Relaxed structures from a DFT study of the bcc Mo(110) / one sheet of graphene / CsCl-type NiAl(110) junction

They can include metastable forms and reference structures, such as a clean host or a free molecule. Learned potentials proposed many of the starting structures, and made any amorphous part.

The stack (Al60C52Mo95Ni60), relaxed in r2SCAN+rVV10 under constraints:
267
Lattice="11.34 0 0 -5.2682 12.0929 0 0 0 36" pbc="T T F"
Mo 9.112 0.318 6.5
Mo 4.657 0.955 6.5
Mo 0.202 1.591 6.5
Mo 7.087 2.228 6.5
Mo 2.632 2.864 6.5
Mo 9.517 3.501 6.5
Mo 5.061 4.137 6.5
Mo 0.606 4.774 6.5
Mo 7.491 5.41 6.5
Mo 3.036 6.046 6.5
Mo -1.419 6.683 6.5
Mo 5.466 7.319 6.5
Mo 1.01 7.956 6.5
Mo -3.445 8.592 6.5
Mo 3.44 9.229 6.5
Mo -1.015 9.865 6.5
Mo 5.87 10.502 6.5
Mo 1.415 11.138 6.5
Mo -3.041 11.775 6.5
Mo 0 0 8.692
Mo 6.885 0.636 8.692
Mo 2.43 1.273 8.692
Mo 9.314 1.909 8.692
Mo 4.859 2.546 8.692
Mo 0.404 3.182 8.692
Mo 7.289 3.819 8.692
Mo 2.834 4.455 8.692
Mo -1.621 5.092 8.692
Mo 5.263 5.728 8.692
Mo 0.808 6.365 8.692
Mo 7.693 7.001 8.692
Mo 3.238 7.638 8.692
Mo -1.217 8.274 8.692
Mo 5.668 8.911 8.692
Mo 1.212 9.547 8.692
Mo -3.243 10.184 8.692
Mo 3.642 10.82 8.692
Mo -0.813 11.456 8.692
Mo 9.116 0.318 10.875
Mo 4.648 0.956 10.892
Mo 0.22 1.588 10.892
Mo 7.086 2.23 10.879
Mo 2.629 2.865 10.897
Mo 9.531 3.503 10.888
Mo 5.058 4.136 10.889
Mo 0.608 4.775 10.9
Mo 7.496 5.414 10.887
Mo 3.03 6.041 10.894
Mo -1.418 6.686 10.899
Mo 5.46 7.319 10.886
Mo 1.002 7.95 10.895
Mo -3.442 8.593 10.891
Mo 3.428 9.227 10.885
Mo -1.018 9.862 10.896
Mo 5.875 10.499 10.882
Mo 1.402 11.138 10.886
Mo -3.032 11.769 10.895
Mo 6.888 0.641 13.051
Mo 2.452 1.262 13.123
Mo 9.328 1.912 13.05
Mo 4.855 2.545 13.081
Mo 0.442 3.185 13.116
Mo 7.297 3.827 13.057
Mo 2.824 4.446 13.114
Mo -1.586 5.109 13.105
Mo 5.249 5.724 13.074
Mo 0.795 6.368 13.117
Mo 7.705 7.013 13.091
Mo 3.205 7.623 13.082
Mo -1.234 8.284 13.11
Mo 5.667 8.91 13.068
Mo 1.183 9.545 13.096
Mo -3.251 10.177 13.099
Mo 3.641 10.818 13.05
Mo -0.817 11.455 13.115
Mo 6.074 12.085 13.067
Mo 9.089 0.338 15.193
Mo 4.733 0.949 15.242
Mo 0.194 1.528 15.207
Mo 7.078 2.274 15.192
Mo 9.545 3.439 15.172
Mo 5.065 4.185 15.213
Mo 7.509 5.386 15.16
Mo 3.016 6.118 15.233
Mo 5.439 7.328 15.168
Mo 0.972 8.053 15.246
Mo 3.436 9.241 15.181
Mo 5.858 10.482 15.226
Mo 1.465 11.159 15.212
Mo -3.082 11.747 15.243
Mo 2.653 2.771 15.299
Mo 0.601 4.684 15.336
Mo -1.431 6.629 15.302
Mo -3.441 8.548 15.28
Mo -1.038 9.924 15.255
C 6.551 0.355 17.423
C 8.992 0.82 17.433
C 7.628 1.289 17.377
C 10.053 1.764 17.359
C 7.294 2.674 17.418
C 5.934 3.141 17.388
C 9.707 3.164 17.423
C 8.356 3.624 17.372
C 5.613 4.541 17.433
C 4.262 5.004 17.443
C 8.028 5.028 17.435
C 6.688 5.483 17.428
C 3.944 6.408 17.435
C 6.369 6.887 17.413
C 5.022 7.345 17.428
C 2.261 8.267 17.433
C 4.686 8.744 17.355
C 3.327 9.206 17.423
C 2.982 10.598 17.354
C 4.057 11.535 17.41
C 0.069 1.299 17.478
C 1.119 2.237 17.513
C 4.869 2.208 17.529
C -0.564 4.102 17.464
C -0.886 5.503 17.549
C -2.236 5.97 17.489
C 2.599 6.865 17.506
C 7.438 7.831 17.513
C 5.753 9.688 17.46
C 0.567 10.123 17.483
C 1.622 11.063 17.471
C 5.42 11.063 17.479
C -4.855 11.996 17.472
C 2.801 0.371 17.613
C 5.198 0.83 17.56
C 2.465 1.766 17.622
C 3.518 2.69 17.617
C 0.781 3.636 17.574
C 3.2 4.071 17.581
C 1.844 4.553 17.612
C 1.531 5.94 17.595
C -2.544 7.364 17.58
C 0.912 8.723 17.56
C 7.113 9.215 17.557
C -0.781 10.59 17.613
C -3.504 11.522 17.608
C -1.118 11.987 17.596
C 0.178 6.416 17.676
C -0.144 7.803 17.72
C -1.82 9.658 17.727
C -3.17 10.135 17.683
C -1.49 8.272 17.832
Al 1.029 0.101 20.932
Al 3.866 0.103 20.933
Al 6.701 0.104 20.922
Al 9.533 0.104 20.917
Al -1.671 4.131 20.924
Al 1.163 4.131 20.928
Al 3.998 4.136 20.923
Al 6.834 4.136 20.922
Al -1.534 8.166 20.88
Al 1.303 8.171 20.927
Al 4.134 8.166 20.92
Al 6.966 8.162 20.925
Ni -0.32 2.115 21.083
Ni 2.513 2.116 21.085
Ni 5.349 2.121 21.083
Ni 8.182 2.119 21.081
Ni -0.182 6.149 21.084
Ni 8.321 6.148 21.084
Ni 2.647 6.152 21.083
Ni 5.484 6.151 21.086
Ni -2.893 10.178 21.086
Ni -0.047 10.186 21.09
Ni 2.785 10.183 21.085
Ni 5.615 10.18 21.083
Ni 2.446 0.102 23.045
Ni 5.286 0.105 23.044
Ni 8.119 0.104 23.04
Ni 10.95 0.103 23.042
Al 1.096 2.118 23.013
Al 3.932 2.119 23.011
Al 6.767 2.12 23.01
Al 9.602 2.119 23.009
Ni -0.253 4.133 23.043
Ni 2.581 4.134 23.041
Ni 5.417 4.136 23.042
Ni 8.251 4.134 23.041
Al -1.602 6.149 23.008
Al 4.066 6.15 23.011
Al 1.231 6.15 23.012
Al 6.902 6.15 23.011
Ni -2.949 8.165 23.031
Ni -0.123 8.166 23.03
Ni 2.717 8.166 23.042
Ni 5.55 8.164 23.041
Al -4.307 10.179 23.012
Al -1.47 10.181 23.009
Al 1.367 10.181 23.014
Al 4.2 10.18 23.012
Ni -0.321 2.118 25.043
Ni 2.515 2.119 25.043
Ni 5.35 2.119 25.042
Ni 8.185 2.119 25.042
Ni -0.187 6.149 25.042
Ni 5.484 6.15 25.043
Ni 8.32 6.15 25.041
Ni 2.648 6.151 25.043
Al -1.536 8.165 25.05
Ni -2.886 10.181 25.041
Ni -0.053 10.181 25.042
Ni 2.783 10.18 25.044
Ni 5.618 10.179 25.042
Al 1.029 0.103 25.054
Al 3.866 0.103 25.053
Al 6.701 0.103 25.054
Al 9.535 0.103 25.053
Al -1.671 4.134 25.053
Al 1.164 4.134 25.053
Al 3.999 4.135 25.053
Al 6.835 4.134 25.053
Al 1.296 8.165 25.05
Al 4.133 8.165 25.053
Al 6.971 8.165 25.05
Ni 2.448 0.103 27.075
Ni 5.283 0.103 27.075
Ni 8.118 0.103 27.075
Ni 10.953 0.103 27.075
Al 1.097 2.118 27.075
Al 3.932 2.118 27.075
Al 6.767 2.118 27.075
Al 9.602 2.118 27.075
Ni -0.253 4.134 27.075
Ni 2.582 4.134 27.075
Ni 5.417 4.134 27.075
Ni 8.252 4.134 27.075
Al -1.604 6.149 27.075
Al 1.231 6.149 27.075
Al 4.066 6.149 27.075
Al 6.901 6.149 27.075
Ni -2.954 8.165 27.075
Ni -0.119 8.165 27.075
Ni 2.716 8.165 27.075
Ni 5.551 8.165 27.075
Al -4.305 10.18 27.075
Al -1.47 10.18 27.075
Al 1.365 10.18 27.075
Al 4.2 10.18 27.075
Al 1.03 0.103 29.104
Al 3.865 0.103 29.104
Al 6.7 0.103 29.104
Al 9.535 0.103 29.104
Ni -0.32 2.118 29.104
Ni 2.515 2.118 29.104
Ni 5.35 2.118 29.104
Ni 8.185 2.118 29.104
Al -1.671 4.134 29.104
Al 1.164 4.134 29.104
Al 3.999 4.134 29.104
Al 6.834 4.134 29.104
Ni -0.186 6.149 29.104
Ni 2.649 6.149 29.104
Ni 5.484 6.149 29.104
Ni 8.319 6.149 29.104
Al -1.537 8.165 29.104
Al 1.298 8.165 29.104
Al 4.133 8.165 29.104
Al 6.968 8.165 29.104
Ni -2.887 10.18 29.104
Ni -0.052 10.18 29.104
Ni 2.783 10.18 29.104
Ni 5.618 10.18 29.104

The stack (Al60C52Mo94Ni60), relaxed in r2SCAN+rVV10 under constraints:
266
Lattice="11.34 0 0 -5.2682 12.0929 0 0 0 36" pbc="T T F"
Mo 9.112 0.318 6.5
Mo 4.657 0.955 6.5
Mo 0.202 1.591 6.5
Mo 7.087 2.228 6.5
Mo 2.632 2.864 6.5
Mo 9.517 3.501 6.5
Mo 5.061 4.137 6.5
Mo 0.606 4.774 6.5
Mo 7.491 5.41 6.5
Mo 3.036 6.046 6.5
Mo -1.419 6.683 6.5
Mo 5.466 7.319 6.5
Mo 1.01 7.956 6.5
Mo -3.445 8.592 6.5
Mo 3.44 9.229 6.5
Mo -1.015 9.865 6.5
Mo 5.87 10.502 6.5
Mo 1.415 11.138 6.5
Mo -3.041 11.775 6.5
Mo 0 0 8.692
Mo 6.885 0.636 8.692
Mo 2.43 1.273 8.692
Mo 9.314 1.909 8.692
Mo 4.859 2.546 8.692
Mo 0.404 3.182 8.692
Mo 7.289 3.819 8.692
Mo 2.834 4.455 8.692
Mo -1.621 5.092 8.692
Mo 5.263 5.728 8.692
Mo 0.808 6.365 8.692
Mo 7.693 7.001 8.692
Mo 3.238 7.638 8.692
Mo -1.217 8.274 8.692
Mo 5.668 8.911 8.692
Mo 1.212 9.547 8.692
Mo -3.243 10.184 8.692
Mo 3.642 10.82 8.692
Mo -0.813 11.456 8.692
Mo 9.108 0.32 10.884
Mo 4.665 0.972 10.901
Mo 0.201 1.598 10.885
Mo 7.087 2.23 10.899
Mo 2.639 2.875 10.89
Mo 9.511 3.498 10.89
Mo 5.062 4.137 10.914
Mo 0.613 4.776 10.891
Mo 7.485 5.399 10.89
Mo 3.037 6.044 10.899
Mo -1.416 6.675 10.885
Mo 5.458 7.302 10.901
Mo 1.016 7.954 10.885
Mo -3.45 8.582 10.88
Mo 3.435 9.224 10.894
Mo -1.007 9.864 10.873
Mo 5.863 10.503 10.872
Mo 1.419 11.143 10.894
Mo -3.033 11.784 10.88
Mo -3.242 10.183 13.039
Mo 0 0.012 13.054
Mo 6.892 0.616 13.099
Mo 2.446 1.291 13.065
Mo 9.286 1.907 13.096
Mo 4.885 2.535 13.127
Mo 0.421 3.199 13.066
Mo 7.241 3.806 13.13
Mo 2.882 4.466 13.13
Mo -1.637 5.075 13.066
Mo 5.237 5.739 13.128
Mo 0.838 6.367 13.099
Mo 7.68 6.984 13.063
Mo 3.231 7.657 13.101
Mo -1.216 8.262 13.055
Mo 5.661 8.923 13.071
Mo 1.205 9.533 13.093
Mo 3.65 10.833 13.09
Mo -0.805 11.444 13.073
Mo 9.132 0.318 15.237
Mo 4.637 0.835 15.17
Mo 0.217 1.632 15.162
Mo 2.667 2.808 15.221
Mo 9.519 3.522 15.183
Mo 0.604 4.749 15.185
Mo 7.456 5.463 15.218
Mo -1.432 6.64 15.164
Mo 5.49 7.437 15.167
Mo 0.99 7.96 15.239
Mo -3.408 8.577 15.189
Mo 3.425 9.28 15.221
Mo -1.065 9.854 15.211
Mo 5.919 10.513 15.209
Mo 1.436 11.087 15.222
Mo -3.075 11.789 15.188
Mo 7.034 2.174 15.409
Mo 3.091 6.106 15.413
C 4.004 3.201 17.242
C 6.118 5.052 17.239
C 0.864 0.398 17.338
C 5.38 2.735 17.302
C 6.43 3.657 17.31
C 3.692 4.595 17.31
C 4.742 5.517 17.302
C -2.082 7.855 17.34
C 3.285 0.874 17.373
C 0.531 1.793 17.415
C -0.825 2.256 17.38
C 2.95 2.278 17.434
C 1.604 2.735 17.427
C 7.789 3.174 17.426
C -1.148 3.658 17.442
C 1.268 4.132 17.432
C 8.853 4.121 17.432
C -0.07 4.595 17.442
C 2.333 5.078 17.426
C 8.518 5.518 17.426
C -0.394 5.997 17.382
C 7.172 5.975 17.432
C -1.75 6.46 17.416
C 6.837 7.378 17.371
C -3.443 8.321 17.428
C -1.009 8.793 17.432
C 5.139 9.237 17.445
C -3.782 9.704 17.363
C -2.703 10.641 17.361
C -0.286 11.109 17.45
C 5.863 11.552 17.43
C -3.044 12.025 17.428
C 4.638 0.418 17.458
C 9.454 1.311 17.505
C 5.696 1.352 17.465
C 0.668 6.941 17.512
C 4.426 6.9 17.459
C 5.484 7.835 17.453
C -1.342 10.172 17.48
C 6.196 10.174 17.477
C 7.042 0.878 17.608
C 8.099 1.796 17.573
C 2.023 6.456 17.577
C 3.079 7.374 17.604
C 0.346 8.317 17.557
C 2.749 8.769 17.617
C 1.398 9.244 17.621
C 3.788 9.707 17.58
C 1.065 10.639 17.584
C 3.455 11.101 17.619
C 2.103 11.576 17.621
C 4.507 12.027 17.552
Al 0.688 2.133 20.895
Al 3.523 2.138 20.896
Al 6.358 2.136 20.907
Al 9.195 2.133 20.911
Al -2.01 6.166 20.895
Al 0.823 6.167 20.91
Al 3.659 6.165 20.908
Al 6.495 6.162 20.897
Al -1.877 10.197 20.897
Al 0.955 10.197 20.913
Al 3.794 10.196 20.913
Al 6.626 10.196 20.897
Ni 2.04 0.118 21.058
Ni 4.872 0.121 21.065
Ni 7.706 0.117 21.075
Ni 10.547 0.118 21.069
Ni -0.661 4.15 21.062
Ni 7.846 4.148 21.068
Ni 2.171 4.152 21.068
Ni 5.009 4.15 21.062
Ni -3.362 8.181 21.058
Ni -0.53 8.182 21.07
Ni 2.312 8.184 21.075
Ni 5.146 8.179 21.066
Al 0.625 0.12 22.991
Al 3.455 0.12 22.99
Al 6.289 0.119 22.996
Al 9.129 0.119 22.995
Ni -0.725 2.134 23.023
Ni 2.107 2.136 23.019
Ni 4.939 2.135 23.022
Ni 7.776 2.134 23.025
Al 6.426 4.149 22.992
Al 9.263 4.149 22.992
Al 0.755 4.15 22.992
Al 3.592 4.151 22.992
Ni -0.597 6.165 23.023
Ni 2.241 6.166 23.025
Ni 5.079 6.165 23.022
Ni 7.911 6.164 23.019
Al -1.947 8.18 22.992
Al 0.889 8.181 22.996
Al 3.729 8.181 22.996
Al 6.563 8.18 22.991
Ni -3.295 10.196 23.019
Ni -0.465 10.196 23.024
Ni 2.375 10.196 23.027
Ni 5.215 10.197 23.024
Ni 2.04 0.119 25.024
Ni 4.872 0.118 25.025
Ni 7.71 0.118 25.025
Ni 10.547 0.119 25.025
Al 0.69 2.135 25.035
Al 3.523 2.135 25.034
Al 6.358 2.133 25.035
Al 9.195 2.134 25.035
Ni -0.661 4.149 25.025
Ni 5.009 4.15 25.024
Ni 7.843 4.148 25.024
Ni 2.174 4.151 25.024
Al -2.013 6.164 25.035
Al 0.822 6.165 25.035
Al 3.659 6.166 25.035
Al 6.494 6.164 25.034
Ni -3.362 8.18 25.024
Ni -0.53 8.18 25.025
Ni 2.308 8.181 25.025
Ni 5.145 8.181 25.025
Al -1.88 10.196 25.035
Al 0.956 10.196 25.036
Al 3.794 10.196 25.036
Al 6.629 10.196 25.035
Al 0.622 0.118 27.057
Al 3.457 0.118 27.057
Al 6.292 0.118 27.057
Al 9.127 0.118 27.057
Ni -0.728 2.134 27.057
Ni 2.107 2.134 27.057
Ni 4.942 2.134 27.057
Ni 7.777 2.134 27.057
Al 0.756 4.149 27.057
Al 3.591 4.149 27.057
Al 6.426 4.149 27.057
Al 9.261 4.149 27.057
Ni -0.594 6.165 27.057
Ni 2.241 6.165 27.057
Ni 5.076 6.165 27.057
Ni 7.911 6.165 27.057
Al -1.945 8.18 27.057
Al 0.89 8.18 27.057
Al 3.725 8.18 27.057
Al 6.56 8.18 27.057
Ni -3.295 10.196 27.057
Ni -0.46 10.196 27.057
Ni 2.375 10.196 27.057
Ni 5.21 10.196 27.057
Ni 2.04 0.118 29.086
Ni 4.875 0.118 29.086
Ni 7.71 0.118 29.086
Ni 10.545 0.118 29.086
Al 0.689 2.134 29.086
Al 3.524 2.134 29.086
Al 6.359 2.134 29.086
Al 9.194 2.134 29.086
Ni -0.661 4.149 29.086
Ni 2.174 4.149 29.086
Ni 5.009 4.149 29.086
Ni 7.844 4.149 29.086
Al -2.012 6.165 29.086
Al 0.823 6.165 29.086
Al 3.658 6.165 29.086
Al 6.493 6.165 29.086
Ni -3.362 8.18 29.086
Ni -0.527 8.18 29.086
Ni 2.308 8.18 29.086
Ni 5.143 8.18 29.086
Al -1.878 10.196 29.086
Al 0.957 10.196 29.086
Al 3.792 10.196 29.086
Al 6.627 10.196 29.086

The stack (Al60C52Mo94Ni60), relaxed in r2SCAN+rVV10 under constraints:
266
Lattice="11.34 0 0 -5.2682 12.0929 0 0 0 36" pbc="T T F"
Mo 9.112 0.318 6.5
Mo 4.657 0.955 6.5
Mo 0.202 1.591 6.5
Mo 7.087 2.228 6.5
Mo 2.632 2.864 6.5
Mo 9.517 3.501 6.5
Mo 5.061 4.137 6.5
Mo 0.606 4.774 6.5
Mo 7.491 5.41 6.5
Mo 3.036 6.046 6.5
Mo -1.419 6.683 6.5
Mo 5.466 7.319 6.5
Mo 1.01 7.956 6.5
Mo -3.445 8.592 6.5
Mo 3.44 9.229 6.5
Mo -1.015 9.865 6.5
Mo 5.87 10.502 6.5
Mo 1.415 11.138 6.5
Mo -3.041 11.775 6.5
Mo 0 0 8.692
Mo 6.885 0.636 8.692
Mo 2.43 1.273 8.692
Mo 9.314 1.909 8.692
Mo 4.859 2.546 8.692
Mo 0.404 3.182 8.692
Mo 7.289 3.819 8.692
Mo 2.834 4.455 8.692
Mo -1.621 5.092 8.692
Mo 5.263 5.728 8.692
Mo 0.808 6.365 8.692
Mo 7.693 7.001 8.692
Mo 3.238 7.638 8.692
Mo -1.217 8.274 8.692
Mo 5.668 8.911 8.692
Mo 1.212 9.547 8.692
Mo -3.243 10.184 8.692
Mo 3.642 10.82 8.692
Mo -0.813 11.456 8.692
Mo 9.108 0.32 10.885
Mo 4.665 0.971 10.901
Mo 0.2 1.598 10.885
Mo 7.086 2.23 10.899
Mo 2.638 2.875 10.89
Mo 9.509 3.498 10.891
Mo 5.061 4.137 10.914
Mo 0.613 4.776 10.89
Mo 7.484 5.399 10.89
Mo 3.036 6.044 10.9
Mo -1.417 6.676 10.885
Mo 5.458 7.302 10.901
Mo 1.016 7.954 10.884
Mo -3.451 8.583 10.88
Mo 3.436 9.224 10.894
Mo -1.008 9.864 10.872
Mo 5.862 10.503 10.873
Mo 1.419 11.143 10.895
Mo -3.034 11.784 10.88
Mo -3.241 10.183 13.039
Mo 0 0.012 13.054
Mo 6.891 0.617 13.101
Mo 2.445 1.29 13.063
Mo 9.285 1.908 13.096
Mo 4.886 2.535 13.127
Mo 0.42 3.198 13.065
Mo 7.24 3.807 13.13
Mo 2.882 4.468 13.13
Mo -1.638 5.075 13.066
Mo 5.237 5.739 13.128
Mo 0.838 6.369 13.099
Mo 7.678 6.984 13.065
Mo 3.232 7.658 13.099
Mo -1.217 8.263 13.054
Mo 5.661 8.923 13.072
Mo 1.205 9.534 13.091
Mo 3.649 10.834 13.093
Mo -0.806 11.443 13.073
Mo 9.133 0.317 15.239
Mo 4.635 0.838 15.169
Mo 0.215 1.632 15.162
Mo 2.667 2.81 15.217
Mo 9.517 3.524 15.183
Mo 0.604 4.748 15.181
Mo 7.456 5.465 15.219
Mo -1.433 6.642 15.161
Mo 5.486 7.439 15.17
Mo 0.994 7.953 15.236
Mo -3.41 8.579 15.188
Mo 3.422 9.281 15.22
Mo -1.06 9.85 15.213
Mo 5.92 10.515 15.208
Mo 1.431 11.087 15.222
Mo -3.075 11.788 15.187
Mo 7.034 2.172 15.411
Mo 3.088 6.1 15.412
C 4 3.216 17.238
C 6.116 5.068 17.245
C 0.861 0.414 17.341
C 5.377 2.752 17.303
C 6.427 3.672 17.314
C 3.689 4.611 17.315
C 4.74 5.533 17.308
C -2.085 7.87 17.34
C 3.282 0.891 17.369
C 0.529 1.809 17.412
C -0.827 2.271 17.381
C 2.947 2.294 17.43
C 1.601 2.751 17.421
C 7.786 3.19 17.427
C -1.15 3.673 17.437
C 1.266 4.147 17.428
C 8.851 4.136 17.432
C -0.073 4.611 17.437
C 2.33 5.095 17.427
C 8.516 5.534 17.423
C -0.396 6.014 17.377
C 7.17 5.991 17.433
C -1.752 6.476 17.409
C 6.834 7.394 17.37
C -3.445 8.336 17.426
C -1.012 8.81 17.438
C 5.136 9.253 17.446
C -3.785 9.72 17.364
C -2.706 10.658 17.367
C 5.86 11.567 17.435
C -3.046 12.041 17.427
C 4.636 0.434 17.456
C 9.451 1.328 17.516
C 5.693 1.369 17.461
C 4.423 6.916 17.464
C 0.665 6.959 17.507
C 5.481 7.85 17.456
C -1.345 10.188 17.48
C 6.193 10.19 17.474
C -0.288 11.124 17.45
C 7.039 0.894 17.613
C 8.096 1.813 17.579
C 2.02 6.473 17.578
C 3.077 7.391 17.618
C 0.343 8.334 17.565
C 2.746 8.786 17.633
C 1.395 9.261 17.649
C 3.785 9.722 17.584
C 1.062 10.655 17.586
C 3.451 11.116 17.618
C 2.1 11.591 17.618
C 4.504 12.043 17.557
Al 1.278 1.27 20.892
Al 4.118 1.266 20.89
Al 6.95 1.268 20.897
Al 9.786 1.269 20.898
Al -1.42 5.301 20.898
Al 1.414 5.296 20.903
Al 4.253 5.296 20.887
Al 7.085 5.301 20.885
Al -1.287 9.331 20.894
Al 1.549 9.328 20.898
Al 4.385 9.332 20.902
Al 7.22 9.33 20.893
Ni -0.073 3.285 21.061
Ni 2.768 3.281 21.053
Ni 5.601 3.283 21.052
Ni 8.436 3.285 21.059
Ni -2.768 7.316 21.057
Ni 0.064 7.313 21.058
Ni 2.904 7.313 21.057
Ni 5.733 7.317 21.051
Ni -2.639 11.347 21.054
Ni 0.196 11.343 21.061
Ni 3.035 11.346 21.062
Ni 5.871 11.347 21.058
Ni -0.135 1.269 23.016
Ni 2.7 1.269 23.01
Ni 5.532 1.269 23.013
Ni 8.368 1.269 23.014
Al 1.35 3.284 22.983
Al 4.185 3.284 22.981
Al 7.017 3.284 22.982
Al 9.852 3.284 22.986
Ni -0.004 5.298 23.018
Ni 2.837 5.3 23.012
Ni 5.668 5.3 23.011
Ni 8.5 5.3 23.013
Al -1.353 7.314 22.985
Al 1.483 7.314 22.983
Al 4.319 7.315 22.983
Al 7.152 7.315 22.981
Ni -2.704 9.33 23.014
Ni 0.13 9.33 23.013
Ni 2.967 9.331 23.016
Ni 5.804 9.331 23.014
Al -4.053 11.347 22.984
Al -1.221 11.346 22.983
Al 1.615 11.346 22.986
Al 4.453 11.347 22.985
Al 1.283 1.269 25.025
Al 4.116 1.268 25.025
Al 6.95 1.268 25.026
Al 9.786 1.269 25.026
Ni -0.068 3.284 25.016
Ni 2.767 3.284 25.014
Ni 5.6 3.283 25.015
Ni 8.434 3.283 25.015
Al -1.421 5.299 25.026
Al 1.417 5.299 25.025
Al 4.251 5.299 25.025
Al 7.084 5.299 25.025
Ni -2.772 7.314 25.015
Ni 0.065 7.314 25.015
Ni 2.901 7.315 25.015
Ni 5.736 7.315 25.015
Al -1.286 9.329 25.026
Al 1.549 9.33 25.026
Al 4.385 9.33 25.026
Al 7.22 9.33 25.026
Ni -2.636 11.345 25.015
Ni 0.198 11.345 25.016
Ni 3.034 11.346 25.016
Ni 5.869 11.346 25.016
Ni -0.136 1.268 27.048
Ni 2.699 1.268 27.048
Ni 5.534 1.268 27.048
Ni 8.369 1.268 27.048
Al 1.348 3.283 27.048
Al 4.183 3.283 27.048
Al 7.018 3.283 27.048
Al 9.853 3.283 27.048
Ni -0.002 5.299 27.048
Ni 2.833 5.299 27.048
Ni 5.668 5.299 27.048
Ni 8.503 5.299 27.048
Al -1.353 7.314 27.048
Al 1.482 7.314 27.048
Al 4.317 7.314 27.048
Al 7.152 7.314 27.048
Ni -2.703 9.33 27.048
Ni 0.132 9.33 27.048
Ni 2.967 9.33 27.048
Ni 5.802 9.33 27.048
Al -4.054 11.345 27.048
Al -1.219 11.345 27.048
Al 1.616 11.345 27.048
Al 4.451 11.345 27.048
Al 1.281 1.268 29.077
Al 4.116 1.268 29.077
Al 6.951 1.268 29.077
Al 9.786 1.268 29.077
Ni -0.069 3.283 29.077
Ni 2.766 3.283 29.077
Ni 5.601 3.283 29.077
Ni 8.436 3.283 29.077
Al -1.42 5.299 29.077
Al 1.415 5.299 29.077
Al 4.25 5.299 29.077
Al 7.085 5.299 29.077
Ni -2.77 7.314 29.077
Ni 0.065 7.314 29.077
Ni 2.9 7.314 29.077
Ni 5.735 7.314 29.077
Al -1.286 9.33 29.077
Al 1.549 9.33 29.077
Al 4.384 9.33 29.077
Al 7.219 9.33 29.077
Ni -2.636 11.345 29.077
Ni 0.199 11.345 29.077
Ni 3.034 11.345 29.077
Ni 5.869 11.345 29.077
